Relaxed structures: Fm-3m Ni(110) on Fd-3m Ti2C(110)

6 cells of Ni(110) on 1 of Ti2C(110), with [1-1-1] along [1-10]; the film is strained by +1.4% and +1.4% in the plane and −1.5% along its normal. The learned potential PET-MAD placed the film on the substrate, for up to three pairs of terminations. DFT then relaxed up to 6 Å on each side of the interface, with the rest of the substrate held and the rest of the film rigid, and the same atoms of each slab alone.

The interface (16 C, 60 Ni and 32 Ti atoms), relaxed in r2SCAN+rVV10:
108
Lattice="6.0895 0 0 0 8.6118 0 0 0 38.4" pbc="T T F"
C 0.01 3.021 7.447
C 3.052 7.747 7.443
Ti 3.042 1.04 7.514
Ti 6.088 1.114 7.511
Ti 1.422 3.2 8.841
Ti 4.675 3.202 8.836
Ti 1.631 7.561 8.834
Ti 4.467 7.564 8.837
C 1.525 1.073 8.9
C 4.568 1.076 8.898
Ti 3.046 1.043 10.363
Ti 0.002 1.108 10.36
C 0.003 3.234 10.364
C 3.048 7.528 10.361
Ti 0.001 5.34 10.474
Ti 3.044 5.425 10.476
Ti 1.453 3.279 11.891
Ti 4.636 3.278 11.888
C 1.524 5.38 11.905
C 4.568 5.381 11.905
Ti 1.589 7.486 11.887
Ti 4.499 7.486 11.89
Ti 0 5.331 13.336
Ti 3.045 5.434 13.336
C 0 3.229 13.408
C 3.045 7.535 13.408
Ti 3.045 1.025 13.48
Ti 0 1.127 13.48
C 1.522 1.077 14.932
C 4.567 1.077 14.931
Ti 1.479 3.153 14.919
Ti 4.667 3.163 14.93
Ti 1.564 7.612 14.917
Ti 4.466 7.602 14.931
Ti 0.013 1.1 16.399
Ti 3.031 1.053 16.399
Ti 0.089 5.291 16.382
Ti 2.952 5.474 16.382
C 0.095 3.192 16.469
C 2.948 7.573 16.468
C 4.566 5.383 17.555
Ti 4.646 3.191 17.855
C 1.521 5.383 17.927
Ti 4.485 7.575 17.855
Ti 1.361 3.261 18.213
Ti 1.681 7.506 18.212
Ti 3.277 5.022 19.1
Ti 5.854 5.746 19.099
Ni 1.522 1.079 19.752
Ni 3.487 2.499 19.903
Ni 5.645 8.271 19.902
Ni 5.567 3.746 20.145
Ni 3.564 7.025 20.144
Ni 1.521 5.387 20.39
Ni 3.512 0.455 21.221
Ni 5.621 1.705 21.22
Ni 1.565 3.161 21.221
Ni 1.478 7.612 21.222
Ni 3.61 4.618 21.421
Ni 5.522 6.156 21.421
Ni 1.522 1.081 22.437
Ni 3.594 2.508 22.48
Ni 5.632 3.922 22.539
Ni 3.5 6.851 22.539
Ni 5.539 8.265 22.48
Ni 1.521 5.386 22.628
Ni 3.534 0.38 23.697
Ni 5.598 1.782 23.697
Ni 1.555 3.211 23.714
Ni 1.488 7.562 23.715
Ni 3.569 4.666 23.785
Ni 5.563 6.107 23.785
Ni 1.522 1.081 24.931
Ni 3.563 2.504 24.943
Ni 5.57 8.269 24.943
Ni 5.597 3.939 24.958
Ni 1.521 5.387 24.977
Ni 3.535 6.834 24.958
Ni 3.551 0.363 26.166
Ni 5.581 1.798 26.166
Ni 1.521 3.234 26.166
Ni 3.551 4.669 26.166
Ni 5.581 6.104 26.166
Ni 1.521 7.54 26.166
Ni 1.521 1.081 27.374
Ni 3.551 2.516 27.374
Ni 5.581 3.951 27.374
Ni 1.521 5.387 27.374
Ni 3.551 6.822 27.374
Ni 5.581 8.257 27.374
Ni 3.551 0.363 28.583
Ni 5.581 1.798 28.583
Ni 1.521 3.234 28.583
Ni 3.551 4.669 28.583
Ni 5.581 6.104 28.583
Ni 1.521 7.54 28.583
Ni 1.521 1.081 29.791
Ni 3.551 2.516 29.791
Ni 5.581 3.951 29.791
Ni 1.521 5.387 29.791
Ni 3.551 6.822 29.791
Ni 5.581 8.257 29.791
Ni 3.551 0.363 30.999
Ni 5.581 1.798 30.999
Ni 1.521 3.234 30.999
Ni 3.551 4.669 30.999
Ni 5.581 6.104 30.999
Ni 1.521 7.54 30.999

The slab of Fd-3m Ti2C(110) alone (16 C and 32 Ti atoms), relaxed in r2SCAN+rVV10:
48
Lattice="6.0895 0 0 0 8.6118 0 0 0 25.6" pbc="T T F"
Ti 3.042 1.04 6.948
Ti 6.088 1.114 6.946
C 0.01 3.021 6.881
C 3.052 7.747 6.877
C 1.525 1.073 8.334
C 4.568 1.076 8.333
Ti 1.422 3.2 8.275
Ti 4.675 3.202 8.271
Ti 1.631 7.561 8.269
Ti 4.467 7.564 8.271
Ti 3.046 1.043 9.797
Ti 0.002 1.108 9.794
C 0.003 3.234 9.798
C 3.048 7.528 9.796
Ti 0.001 5.34 9.909
Ti 3.044 5.425 9.91
Ti 1.453 3.279 11.325
Ti 4.636 3.278 11.322
C 1.524 5.38 11.339
C 4.568 5.381 11.34
Ti 1.589 7.486 11.321
Ti 4.499 7.486 11.325
C 0 3.229 12.842
Ti 0 5.331 12.77
Ti 3.045 5.434 12.77
C 3.045 7.535 12.842
Ti 3.045 1.025 12.915
Ti 0 1.127 12.915
C 1.522 1.076 14.355
C 4.567 1.076 14.355
Ti 1.439 3.174 14.375
Ti 4.649 3.174 14.373
Ti 1.604 7.59 14.373
Ti 4.484 7.59 14.374
Ti 3.044 1.051 15.802
Ti 6.089 1.101 15.803
C 6.088 3.207 15.913
Ti 6.088 5.315 15.93
Ti 3.043 5.449 15.93
C 3.044 7.557 15.912
Ti 1.444 3.286 17.406
Ti 4.643 3.285 17.405
C 1.52 5.383 17.366
C 4.566 5.383 17.366
Ti 1.6 7.48 17.405
Ti 4.487 7.48 17.405
Ti 6.088 5.331 18.736
Ti 3.043 5.429 18.736

The strained slab of Fm-3m Ni(110) alone (60 Ni atoms), relaxed in r2SCAN+rVV10:
60
Lattice="6.0895 0 0 0 8.6118 0 0 0 24" pbc="T T F"
Ni 4.56 1.097 6.629
Ni 0.5 2.533 6.629
Ni 2.53 3.968 6.629
Ni 4.56 5.403 6.629
Ni 0.5 6.838 6.629
Ni 2.53 8.274 6.629
Ni 0.499 0.381 7.721
Ni 2.529 1.816 7.721
Ni 4.559 3.251 7.721
Ni 0.499 4.686 7.721
Ni 2.529 6.122 7.721
Ni 4.559 7.557 7.721
Ni 4.56 1.097 8.956
Ni 0.5 2.533 8.956
Ni 2.53 3.968 8.956
Ni 4.56 5.403 8.956
Ni 0.5 6.838 8.956
Ni 2.53 8.274 8.956
Ni 0.5 0.38 10.179
Ni 2.53 1.815 10.179
Ni 4.56 3.251 10.179
Ni 0.5 4.686 10.179
Ni 2.53 6.121 10.179
Ni 4.56 7.556 10.179
Ni 4.559 1.098 11.39
Ni 0.5 2.534 11.39
Ni 2.53 3.969 11.39
Ni 4.559 5.404 11.39
Ni 0.5 6.84 11.39
Ni 2.53 8.275 11.39
Ni 0.501 0.38 12.604
Ni 2.53 1.815 12.604
Ni 4.56 3.25 12.604
Ni 0.501 4.686 12.604
Ni 2.53 6.121 12.604
Ni 4.56 7.556 12.604
Ni 4.56 1.097 13.812
Ni 0.501 2.533 13.812
Ni 2.53 3.968 13.812
Ni 4.56 5.403 13.812
Ni 0.501 6.839 13.812
Ni 2.53 8.274 13.812
Ni 0.501 0.38 15.021
Ni 2.53 1.815 15.021
Ni 4.56 3.25 15.021
Ni 0.501 4.686 15.021
Ni 2.53 6.121 15.021
Ni 4.56 7.556 15.021
Ni 4.56 1.097 16.229
Ni 0.501 2.533 16.229
Ni 2.53 3.968 16.229
Ni 4.56 5.403 16.229
Ni 0.501 6.839 16.229
Ni 2.53 8.274 16.229
Ni 0.501 0.38 17.437
Ni 2.53 1.815 17.437
Ni 4.56 3.25 17.437
Ni 0.501 4.686 17.437
Ni 2.53 6.121 17.437
Ni 4.56 7.556 17.437

The interface (16 C, 60 Ni and 32 Ti atoms), relaxed in r2SCAN+rVV10:
108
Lattice="6.0895 0 0 0 8.6118 0 0 0 38.4" pbc="T T F"
Ti 0.002 1.136 7.499
C 0.007 3.052 7.451
Ti 3.046 0.985 7.556
Ti 1.427 3.211 8.827
Ti 4.669 3.213 8.821
C 1.526 1.091 8.913
C 4.57 1.091 8.911
Ti 1.596 7.594 8.914
Ti 4.496 7.596 8.913
Ti 3.048 1.032 10.371
Ti 0.003 1.127 10.363
C 0.002 3.244 10.364
C 3.047 7.522 10.383
Ti 0 5.336 10.482
Ti 3.045 5.428 10.466
Ti 1.452 3.28 11.894
Ti 4.637 3.279 11.892
C 1.524 5.381 11.91
C 4.568 5.381 11.909
Ti 1.589 7.486 11.9
Ti 4.5 7.486 11.902
Ti 0 5.331 13.342
Ti 3.045 5.434 13.342
C 0 3.229 13.414
C 3.045 7.535 13.414
Ti 3.045 1.025 13.487
Ti 0 1.127 13.487
C 1.522 1.079 14.921
C 4.566 1.078 14.922
Ti 1.448 3.156 14.923
Ti 4.621 3.172 14.908
Ti 1.594 7.613 14.922
Ti 4.511 7.595 14.911
Ti 3.098 1.011 16.428
Ti 6.032 1.146 16.427
Ti 6.016 5.286 16.373
Ti 3.111 5.483 16.375
C 6.063 3.207 16.453
C 3.066 7.561 16.453
C 1.517 5.385 17.612
Ti 1.572 3.249 17.841
C 4.563 5.385 17.839
Ti 1.462 7.521 17.838
C 4.562 1.079 18.01
Ti 4.638 3.159 18.115
Ti 4.489 7.612 18.121
Ti 0.167 5.102 19.122
Ti 2.868 5.668 19.122
Ni 4.564 1.091 19.89
Ni 0.467 2.574 19.993
Ni 2.565 8.216 19.991
Ni 2.519 3.76 20.22
Ni 0.507 7.033 20.211
Ni 4.569 5.426 20.535
Ni 0.475 0.475 21.295
Ni 2.564 1.707 21.293
Ni 4.603 3.18 21.294
Ni 4.521 7.639 21.307
Ni 0.568 4.64 21.472
Ni 2.465 6.164 21.47
Ni 4.563 1.101 22.511
Ni 0.546 2.528 22.546
Ni 2.489 8.275 22.549
Ni 2.586 3.937 22.606
Ni 0.448 6.866 22.605
Ni 4.56 5.401 22.739
Ni 0.485 0.395 23.767
Ni 2.549 1.797 23.767
Ni 4.596 3.223 23.781
Ni 0.521 4.677 23.846
Ni 2.511 6.128 23.845
Ni 4.528 7.583 23.783
Ni 4.562 1.097 25.003
Ni 0.515 2.519 25.01
Ni 2.547 3.957 25.022
Ni 0.486 6.848 25.022
Ni 2.519 8.285 25.011
Ni 4.561 5.403 25.061
Ni 0.502 0.379 26.234
Ni 2.532 1.814 26.234
Ni 4.561 3.25 26.234
Ni 0.502 4.685 26.234
Ni 2.532 6.12 26.234
Ni 4.561 7.556 26.234
Ni 4.561 1.097 27.442
Ni 0.502 2.532 27.442
Ni 2.532 3.967 27.442
Ni 4.561 5.403 27.442
Ni 0.502 6.838 27.442
Ni 2.532 8.273 27.442
Ni 0.502 0.379 28.651
Ni 2.532 1.814 28.651
Ni 4.561 3.25 28.651
Ni 0.502 4.685 28.651
Ni 2.532 6.12 28.651
Ni 4.561 7.556 28.651
Ni 4.561 1.097 29.859
Ni 0.502 2.532 29.859
Ni 2.532 3.967 29.859
Ni 4.561 5.403 29.859
Ni 0.502 6.838 29.859
Ni 2.532 8.273 29.859
Ni 0.502 0.379 31.067
Ni 2.532 1.814 31.067
Ni 4.561 3.25 31.067
Ni 0.502 4.685 31.067
Ni 2.532 6.12 31.067
Ni 4.561 7.556 31.067

The slab of Fd-3m Ti2C(110) alone (16 C and 32 Ti atoms), relaxed in r2SCAN+rVV10:
48
Lattice="6.0895 0 0 0 8.6118 0 0 0 25.6" pbc="T T F"
Ti 0.002 1.136 6.927
C 0.007 3.052 6.88
Ti 3.046 0.985 6.985
Ti 4.669 3.213 8.249
C 1.526 1.091 8.342
C 4.57 1.091 8.339
Ti 1.427 3.211 8.255
Ti 1.596 7.594 8.343
Ti 4.496 7.596 8.341
Ti 3.048 1.032 9.8
Ti 0.003 1.127 9.791
C 0.002 3.244 9.793
C 3.047 7.522 9.812
Ti 0 5.336 9.911
Ti 3.045 5.428 9.894
Ti 1.452 3.28 11.323
Ti 4.637 3.279 11.32
C 1.524 5.381 11.339
C 4.568 5.381 11.338
Ti 1.589 7.486 11.328
Ti 4.5 7.486 11.33
C 0 3.229 12.843
Ti 0 5.331 12.771
Ti 3.045 5.434 12.771
C 3.045 7.535 12.843
Ti 3.045 1.025 12.915
Ti 0 1.127 12.915
C 4.567 1.076 14.341
Ti 4.647 3.191 14.35
C 1.522 1.077 14.361
Ti 1.448 3.167 14.376
Ti 1.598 7.598 14.376
Ti 4.486 7.573 14.352
Ti 3.098 1.03 15.858
Ti 6.036 1.122 15.857
C 0.005 3.229 15.893
Ti 6.061 5.323 15.947
Ti 3.073 5.442 15.95
C 3.039 7.535 15.893
C 4.566 1.076 17.35
Ti 4.638 3.158 17.406
Ti 1.443 3.322 17.399
C 1.522 5.382 17.36
C 4.567 5.383 17.425
Ti 1.6 7.442 17.401
Ti 4.494 7.606 17.408
Ti 0.002 5.302 18.744
Ti 3.043 5.461 18.744

The interface (16 C, 60 Ni and 32 Ti atoms), relaxed in r2SCAN+rVV10:
108
Lattice="6.0895 0 0 0 8.6118 0 0 0 38.4" pbc="T T F"
Ti 0.004 5.314 7.157
Ti 3.048 5.43 7.156
Ti 1.462 3.28 8.53
Ti 4.637 3.276 8.527
C 1.527 5.379 8.518
C 4.572 5.378 8.517
Ti 1.591 7.48 8.532
Ti 4.505 7.48 8.531
C 0.004 3.213 9.998
Ti 0.005 5.327 9.982
Ti 3.05 5.437 9.982
C 3.049 7.548 10
Ti 3.046 1.027 10.084
Ti 0.001 1.125 10.082
C 1.524 1.075 11.528
C 4.57 1.074 11.528
Ti 1.455 3.178 11.522
Ti 4.635 3.179 11.519
Ti 1.592 7.584 11.52
Ti 4.498 7.585 11.522
Ti 3.045 1.025 12.963
Ti 0 1.127 12.963
C 0 3.229 13.036
C 3.045 7.535 13.036
Ti 0 5.331 13.108
Ti 3.045 5.434 13.108
C 1.516 5.381 14.543
C 4.558 5.381 14.543
Ti 1.445 3.284 14.579
Ti 4.641 3.283 14.553
Ti 1.582 7.48 14.562
Ti 4.478 7.479 14.567
Ti 6.083 5.335 15.983
Ti 3.015 5.431 15.989
C 0 3.232 16.107
C 3.011 7.536 16.097
Ti 2.997 1.012 16.155
Ti 0.001 1.142 16.153
C 4.537 1.055 17.538
Ti 4.513 3.193 17.491
C 1.494 1.084 17.613
Ti 4.516 7.534 17.556
Ti 1.584 7.487 17.674
Ti 1.344 3.302 17.763
Ti 3.071 0.792 19.038
Ti 5.994 1.338 19.019
C 5.785 3.492 19.01
C 3.102 7.197 18.994
Ni 4.305 3.158 20.189
Ni 2.321 6.072 20.236
Ni 0.358 4.569 20.3
Ni 4.449 7.43 20.271
Ni 2.141 2 20.544
Ni 0.463 8.607 20.552
Ni 4.364 1.001 21.46
Ni 4.366 5.296 21.52
Ni 0.183 2.421 21.601
Ni 2.333 4.003 21.567
Ni 0.324 6.597 21.584
Ni 2.438 8.178 21.582
Ni 4.295 3.142 22.73
Ni 4.419 7.45 22.743
Ni 0.319 0.265 22.834
Ni 2.308 1.717 22.826
Ni 0.272 4.544 22.785
Ni 2.36 6.047 22.768
Ni 4.352 0.988 23.973
Ni 0.267 2.429 24.012
Ni 2.308 3.877 23.991
Ni 4.353 5.294 23.981
Ni 0.313 6.713 23.995
Ni 2.351 8.165 24.006
Ni 0.292 0.266 25.223
Ni 2.318 1.71 25.219
Ni 4.34 3.142 25.194
Ni 0.285 4.575 25.214
Ni 2.329 6.013 25.208
Ni 4.36 7.446 25.198
Ni 4.351 0.987 26.423
Ni 0.291 2.422 26.423
Ni 2.321 3.857 26.423
Ni 4.351 5.293 26.423
Ni 0.291 6.728 26.423
Ni 2.321 8.163 26.423
Ni 0.291 0.269 27.631
Ni 2.321 1.705 27.631
Ni 4.351 3.14 27.631
Ni 0.291 4.575 27.631
Ni 2.321 6.011 27.631
Ni 4.351 7.446 27.631
Ni 4.351 0.987 28.839
Ni 0.291 2.422 28.839
Ni 2.321 3.857 28.839
Ni 4.351 5.293 28.839
Ni 0.291 6.728 28.839
Ni 2.321 8.163 28.839
Ni 0.291 0.269 30.047
Ni 2.321 1.705 30.047
Ni 4.351 3.14 30.047
Ni 0.291 4.575 30.047
Ni 2.321 6.011 30.047
Ni 4.351 7.446 30.047
Ni 4.351 0.987 31.256
Ni 0.291 2.422 31.256
Ni 2.321 3.857 31.256
Ni 4.351 5.293 31.256
Ni 0.291 6.728 31.256
Ni 2.321 8.163 31.256

The slab of Fd-3m Ti2C(110) alone (16 C and 32 Ti atoms), relaxed in r2SCAN+rVV10:
48
Lattice="6.0895 0 0 0 8.6118 0 0 0 25.6" pbc="T T F"
Ti 0.004 5.314 6.872
Ti 3.048 5.43 6.872
Ti 1.462 3.28 8.246
Ti 4.637 3.276 8.243
C 1.527 5.379 8.234
C 4.572 5.378 8.233
Ti 1.591 7.48 8.247
Ti 4.505 7.48 8.247
C 0.004 3.213 9.714
Ti 0.005 5.327 9.697
Ti 3.05 5.437 9.698
C 3.049 7.548 9.716
Ti 3.046 1.027 9.799
Ti 0.001 1.125 9.798
C 1.524 1.075 11.244
C 4.57 1.074 11.244
Ti 1.455 3.178 11.237
Ti 4.635 3.179 11.235
Ti 1.592 7.584 11.236
Ti 4.498 7.585 11.238
Ti 3.045 1.025 12.679
Ti 0 1.127 12.679
C 0 3.229 12.751
Ti 0 5.331 12.823
Ti 3.045 5.434 12.823
C 3.045 7.535 12.751
Ti 1.443 3.278 14.284
Ti 4.645 3.278 14.282
C 1.522 5.382 14.261
C 4.567 5.382 14.261
Ti 1.6 7.486 14.282
Ti 4.488 7.486 14.284
Ti 6.088 5.345 15.699
Ti 3.044 5.419 15.699
Ti 3.043 1.048 15.828
Ti 6.088 1.105 15.828
C 6.088 3.236 15.827
C 3.043 7.528 15.827
C 1.52 1.076 17.29
C 4.565 1.076 17.289
Ti 1.406 3.217 17.371
Ti 4.679 3.217 17.37
Ti 1.635 7.548 17.371
Ti 4.451 7.548 17.371
Ti 3.043 1.075 18.653
Ti 6.087 1.078 18.653
C 6.087 3.001 18.775
C 3.043 7.764 18.775
